Relaxed crystal structures

AgInSn2S6 (C2/m), relaxed in PBEsol:
{"group": "C2/m", "cell": {"a": 6.428, "b": 11.051, "c": 6.627, "beta": 106.95}, "sites": [["Sn", "4g", 0, 0.1663, 0], ["In", "2b", 0, 0.5, 0], ["Ag", "2c", 0, 0, 0.5], ["S", "4i", 0.221, 0, 0.2395], ["S", "8j", 0.241, 0.3336, 0.2299]]}

AgScSn2S6 (C2/m), relaxed in PBEsol:
{"group": "C2/m", "cell": {"a": 6.336, "b": 11.09, "c": 6.568, "beta": 106.91}, "sites": [["Sn", "4g", 0, 0.1669, 0], ["Sc", "2b", 0, 0.5, 0], ["Ag", "2c", 0, 0, 0.5], ["S", "4i", 0.231, 0, 0.2363], ["S", "8j", 0.2417, 0.3339, 0.2319]]}

AgScSn2S6 (R3), relaxed in r2SCAN:
{"group": "R3", "cell": {"a": 6.415, "c": 19.465}, "sites": [["Sc", "3a", 0, 0, 0], ["Sn", "3a", 0, 0, 0.3457], ["Sn", "3a", 0, 0, 0.6707], ["Ag", "3a", 0, 0, 0.1677], ["S", "9b", 0.3357, 0.0069, 0.0807], ["S", "9b", 0.6501, 0.9916, 0.9314]]}
